Relaxed surfaces of Mg2CoTa2O8 (C2/c)

Miller indices refer to the conventional cell with roughly a = 8.9 Å, b = 8.4 Å, c = 9.5 Å, beta = 116.0°. A slab's termination, or an adsorbate's site, needn't be the most stable one. Unless it was free, the lattice is the bulk crystal's, which may come from another functional.

A (010) slab with H added as an adsorbate (4 Co, 1 H, 8 Mg, 32 O and 8 Ta atoms, net moment 1 μB), relaxed in r2SCAN+U with the first 14 atoms held:
53
Lattice="8.9177 0 0 4.0955 8.5401 0 0 0 22.8839" pbc="T T F"
O 8.725 0.748 6.908
O 2.229 3.527 6.909
O 3.92 5.493 7.01
O 11.129 7.323 7.014
Mg 6.656 0.828 7.052
O 4.61 1.13 7.148
O 6.343 3.145 7.148
Mg 4.298 3.447 7.052
O 8.959 5.511 7.063
O 6.091 7.304 7.062
Ta 10.751 5.389 7.373
Ta 4.298 7.427 7.372
Co 9.935 2.138 7.674
Co 7.525 6.408 7.983
O 8.657 3.099 8.93
Ta 6.777 3.259 8.946
Ta 4.229 1.109 8.964
O 2.345 1.185 8.961
O 6.448 1.229 9.066
O 4.518 3.088 9.084
O 10.865 5.211 9.222
O 4.172 7.612 9.221
O 6.59 5.173 9.327
O 8.518 7.627 9.251
Mg 3.494 4.367 10.142
Mg 7.484 0.002 10.155
Mg 1.441 0.05 10.289
Mg 9.549 4.172 10.306
O 4.507 0.881 11.02
O 6.622 3.341 11.056
O 8.848 0.981 11.167
O 2.19 3.33 11.2
Ta 8.747 7.529 11.214
O 8.513 5.486 11.343
O 6.624 7.325 11.328
O 4.429 5.483 11.436
O 10.619 7.358 11.401
Ta 6.306 5.204 11.496
Co 5.497 2.62 12.571
Co 11.969 6.389 12.685
Ta 8.667 1.124 13.02
Ta 2.26 3.134 13.061
O 6.883 1.227 13.291
O 6.746 5.516 13.296
O 8.432 7.604 13.288
Mg 6.312 7.712 13.318
O 1.883 1.201 13.357
O 9.093 3.037 13.448
Mg 8.738 5.053 13.351
O 10.745 5.038 13.458
O 4.242 7.796 13.455
O 3.983 3.128 13.628
H 9.039 8.253 13.679

A (010) slab with H added as an adsorbate (4 Co, 1 H, 8 Mg, 32 O and 8 Ta atoms, net moment 1 μB), relaxed in r2SCAN+U with the first 14 atoms held:
53
Lattice="8.9177 0 0 4.0955 8.5401 0 0 0 22.8839" pbc="T T F"
O 8.725 0.748 6.908
O 2.229 3.527 6.909
O 3.92 5.493 7.01
O 11.129 7.323 7.014
Mg 6.656 0.828 7.052
O 4.61 1.13 7.148
O 6.343 3.145 7.148
Mg 4.298 3.447 7.052
O 8.959 5.511 7.063
O 6.091 7.304 7.062
Ta 10.751 5.389 7.373
Ta 4.298 7.427 7.372
Co 9.935 2.138 7.674
Co 7.525 6.408 7.983
O 8.627 3.068 8.949
Ta 4.217 1.1 8.959
O 2.335 1.181 8.958
Ta 6.748 3.236 8.957
O 6.449 1.213 9.083
O 4.495 3.087 9.088
O 10.855 5.22 9.218
O 4.196 7.586 9.215
O 6.634 5.166 9.323
O 8.5 7.643 9.264
Mg 11.587 8.455 10.135
Mg 3.455 4.37 10.183
Mg 1.432 0.06 10.296
Mg 9.527 4.183 10.276
O 4.522 0.895 11.035
O 6.452 3.363 11.082
O 8.817 0.897 11.183
O 2.108 3.311 11.173
Ta 8.774 7.474 11.23
O 8.522 5.478 11.342
O 6.611 7.336 11.324
Ta 6.281 5.29 11.445
O 4.45 5.478 11.41
O 10.593 7.333 11.37
Co 5.48 2.122 12.373
Co 11.945 6.321 12.859
Ta 8.652 1.014 13.037
Ta 2.232 3.12 13.029
O 6.816 1.085 13.313
O 4.043 3 13.295
Mg 8.675 4.911 13.349
O 6.715 5.456 13.258
O 8.434 7.604 13.274
O 1.865 1.198 13.359
O 9.005 2.938 13.364
Mg 6.324 7.72 13.352
O 10.659 4.888 13.603
O 4.324 7.795 13.578
H 9.123 8.134 13.706

A (010) slab with H added as an adsorbate (4 Co, 1 H, 8 Mg, 32 O and 8 Ta atoms, net moment 1 μB), relaxed in r2SCAN+U with the first 14 atoms held:
53
Lattice="8.9177 0 0 4.0955 8.5401 0 0 0 22.8839" pbc="T T F"
O 8.725 0.748 6.908
O 2.229 3.527 6.909
O 3.92 5.493 7.01
O 11.129 7.323 7.014
Mg 6.656 0.828 7.052
O 4.61 1.13 7.148
O 6.343 3.145 7.148
Mg 4.298 3.447 7.052
O 8.959 5.511 7.063
O 6.091 7.304 7.062
Ta 10.751 5.389 7.373
Ta 4.298 7.427 7.372
Co 9.935 2.138 7.674
Co 7.525 6.408 7.983
O 8.637 3.084 8.949
Ta 4.225 1.046 8.962
O 2.335 1.207 8.971
Ta 6.748 3.241 8.95
O 6.446 1.209 9.066
O 4.525 3.072 9.083
O 10.872 5.22 9.221
O 4.167 7.605 9.22
O 6.575 5.165 9.311
O 8.458 7.648 9.299
Mg 3.479 4.327 10.125
Mg 11.545 8.474 10.118
Mg 1.437 0.039 10.254
Mg 9.514 4.23 10.271
O 4.524 0.915 11.064
O 6.551 3.339 11.062
O 8.808 0.941 11.193
O 2.134 3.361 11.214
O 8.47 5.487 11.328
O 6.559 7.323 11.323
O 4.389 5.478 11.412
O 10.634 7.363 11.437
Ta 8.733 7.567 11.417
Ta 6.284 5.225 11.452
Co 5.285 2.55 12.442
Co 11.961 6.38 12.648
Ta 8.766 1.104 13.024
Ta 2.204 3.191 13.067
Mg 8.681 5.179 13.341
O 6.652 5.454 13.276
O 8.411 7.459 13.258
Mg 6.342 7.626 13.331
O 1.819 1.186 13.358
O 9.041 3.027 13.43
O 6.877 1.182 13.513
O 10.711 5.054 13.481
O 4.232 7.79 13.487
O 3.913 3.099 13.655
H 6.299 0.527 13.922

A (010) slab with H added as an adsorbate (4 Co, 1 H, 8 Mg, 32 O and 8 Ta atoms, net moment 1 μB), relaxed in r2SCAN+U with the first 14 atoms held:
53
Lattice="8.9177 0 0 4.0955 8.5401 0 0 0 22.8839" pbc="T T F"
O 8.725 0.748 6.908
O 2.229 3.527 6.909
O 3.92 5.493 7.01
O 11.129 7.323 7.014
Mg 6.656 0.828 7.052
O 4.61 1.13 7.148
O 6.343 3.145 7.148
Mg 4.298 3.447 7.052
O 8.959 5.511 7.063
O 6.091 7.304 7.062
Ta 10.751 5.389 7.373
Ta 4.298 7.427 7.372
Co 9.935 2.138 7.674
Co 7.525 6.408 7.983
Ta 4.226 1.046 8.961
O 2.34 1.214 8.962
O 8.632 3.073 8.957
Ta 6.743 3.231 8.952
O 6.444 1.208 9.075
O 4.521 3.072 9.078
O 10.879 5.219 9.218
O 4.171 7.619 9.221
O 6.582 5.164 9.309
O 8.449 7.646 9.305
Mg 3.486 4.332 10.125
Mg 7.5 0.012 10.17
Mg 9.515 4.241 10.249
Mg 1.473 0.029 10.252
O 6.507 3.333 11.05
O 4.483 0.909 11.071
O 8.924 0.937 11.234
O 2.123 3.407 11.232
O 8.483 5.47 11.34
O 6.561 7.28 11.31
Ta 6.297 5.203 11.425
O 4.398 5.45 11.444
O 10.641 7.374 11.407
Ta 8.742 7.575 11.414
Co 5.34 2.389 12.575
Co 11.981 6.462 12.629
Ta 8.684 1.08 13.073
Ta 2.209 3.324 13.084
O 6.934 1.243 13.203
O 6.648 5.393 13.271
O 8.378 7.411 13.252
Mg 6.299 7.48 13.319
O 2.141 1.084 13.407
Mg 8.679 5.3 13.362
O 10.724 5.148 13.484
O 4.269 7.781 13.54
O 9.231 2.929 13.589
H 3.064 1.141 13.709
O 3.9 3.065 13.697

A (010) slab with H added as an adsorbate (4 Co, 1 H, 8 Mg, 32 O and 8 Ta atoms, net moment 1 μB), relaxed in r2SCAN+U with the first 14 atoms held:
53
Lattice="8.9177 0 0 4.0955 8.5401 0 0 0 22.8839" pbc="T T F"
O 8.725 0.748 6.908
O 2.229 3.527 6.909
O 3.92 5.493 7.01
O 11.129 7.323 7.014
Mg 6.656 0.828 7.052
O 4.61 1.13 7.148
O 6.343 3.145 7.148
Mg 4.298 3.447 7.052
O 8.959 5.511 7.063
O 6.091 7.304 7.062
Ta 10.751 5.389 7.373
Ta 4.298 7.427 7.372
Co 9.935 2.138 7.674
Co 7.525 6.408 7.983
Ta 4.216 1.045 8.957
O 2.328 1.205 8.958
O 8.617 3.066 8.96
Ta 6.729 3.224 8.959
O 6.447 1.196 9.086
O 4.507 3.076 9.093
O 10.862 5.241 9.218
O 4.186 7.575 9.215
O 6.615 5.151 9.317
O 8.44 7.658 9.305
Mg 3.456 4.362 10.149
Mg 11.56 8.408 10.116
Mg 1.438 0.042 10.248
Mg 9.498 4.243 10.248
O 4.506 0.924 11.066
O 6.455 3.354 11.104
O 8.816 0.88 11.19
O 2.079 3.371 11.189
O 8.494 5.49 11.341
O 6.548 7.332 11.323
Ta 6.269 5.301 11.429
O 4.426 5.457 11.406
O 10.608 7.38 11.433
Ta 8.757 7.516 11.426
Co 5.403 2.18 12.34
Co 3.045 6.344 12.863
Ta 8.781 1.037 13.022
Ta 2.202 3.199 13.033
O 1.842 1.213 13.327
O 4.003 3.022 13.334
O 6.653 5.431 13.259
O 8.404 7.509 13.258
O 6.789 1.144 13.448
O 8.988 2.966 13.373
Mg 8.654 5.057 13.353
Mg 6.363 7.652 13.357
O 10.647 4.944 13.624
O 4.32 7.827 13.621
H 6.342 0.334 13.734

A (010) slab with H added as an adsorbate (4 Co, 1 H, 8 Mg, 32 O and 8 Ta atoms, net moment 1 μB), relaxed in r2SCAN+U with the first 14 atoms held:
53
Lattice="8.9177 0 0 4.0955 8.5401 0 0 0 22.8839" pbc="T T F"
O 8.725 0.748 6.908
O 2.229 3.527 6.909
O 3.92 5.493 7.01
O 11.129 7.323 7.014
Mg 6.656 0.828 7.052
O 4.61 1.13 7.148
O 6.343 3.145 7.148
Mg 4.298 3.447 7.052
O 8.959 5.511 7.063
O 6.091 7.304 7.062
Ta 10.751 5.389 7.373
Ta 4.298 7.427 7.372
Co 9.935 2.138 7.674
Co 7.525 6.408 7.983
Ta 4.223 1.041 8.955
O 2.337 1.214 8.96
O 8.611 3.054 8.975
Ta 6.724 3.239 8.96
O 6.441 1.204 9.087
O 4.514 3.07 9.081
O 10.859 5.211 9.215
O 4.193 7.603 9.215
O 6.601 5.164 9.308
O 8.429 7.655 9.305
Mg 3.458 4.324 10.13
Mg 11.582 8.458 10.124
Mg 1.446 0.063 10.262
Mg 9.503 4.216 10.27
O 4.527 0.907 11.081
O 6.426 3.378 11.092
O 2.098 3.317 11.176
O 8.834 0.837 11.253
O 8.474 5.489 11.316
Ta 6.266 5.316 11.435
O 4.402 5.482 11.375
O 10.628 7.33 11.355
O 6.55 7.361 11.352
Ta 8.771 7.516 11.416
Co 5.495 2.122 12.387
Co 11.726 6.006 12.509
Ta 2.27 3.18 13.026
Ta 8.695 1.205 13.06
O 8.98 3.074 13.247
O 8.432 7.411 13.249
O 4.069 3.051 13.285
O 6.632 5.425 13.253
O 6.904 1.182 13.361
O 1.876 1.278 13.4
Mg 8.661 5.143 13.354
Mg 6.441 7.751 13.382
O 10.66 4.913 13.699
O 4.462 7.971 13.932
H 3.801 7.267 14.066

A (010) slab (4 Co, 8 Mg, 32 O and 8 Ta atoms), relaxed in r2SCAN+U with the first 14 atoms held:
52
Lattice="8.9177 0 0 4.0955 8.5401 0 0 0 22.8839" pbc="T T F"
O 8.725 0.748 6.908
O 2.229 3.527 6.909
O 3.92 5.493 7.01
O 11.129 7.323 7.014
Mg 6.656 0.828 7.052
O 4.61 1.13 7.148
O 6.343 3.145 7.148
Mg 4.298 3.447 7.052
O 8.959 5.511 7.063
O 6.091 7.304 7.062
Ta 10.751 5.389 7.373
Ta 4.298 7.427 7.372
Co 9.935 2.138 7.674
Co 7.525 6.408 7.983
Ta 4.226 1.036 8.956
O 2.34 1.204 8.953
O 8.613 3.072 8.954
Ta 6.726 3.239 8.955
O 6.442 1.207 9.079
O 4.513 3.068 9.08
O 10.869 5.221 9.219
O 4.181 7.593 9.218
O 6.587 5.166 9.303
O 8.461 7.649 9.302
Mg 3.479 4.341 10.127
Mg 11.569 8.472 10.125
Mg 1.433 0.072 10.258
Mg 9.519 4.204 10.258
O 4.538 0.896 11.08
O 6.415 3.379 11.081
O 8.823 0.95 11.165
O 2.13 3.323 11.166
O 8.489 5.478 11.305
O 6.559 7.337 11.305
Ta 6.273 5.307 11.428
O 4.387 5.474 11.431
O 10.661 7.342 11.431
Ta 8.775 7.509 11.428
Co 5.474 2.139 12.398
Co 11.983 6.407 12.715
Ta 8.701 1.119 13.011
Ta 2.248 3.156 13.012
O 6.658 5.4 13.235
O 8.388 7.418 13.235
O 6.908 1.242 13.318
O 4.04 3.031 13.322
Mg 8.703 5.098 13.332
Mg 6.345 7.721 13.33
O 1.871 1.223 13.371
O 9.079 3.053 13.372
O 10.772 5.018 13.478
O 4.274 7.798 13.478
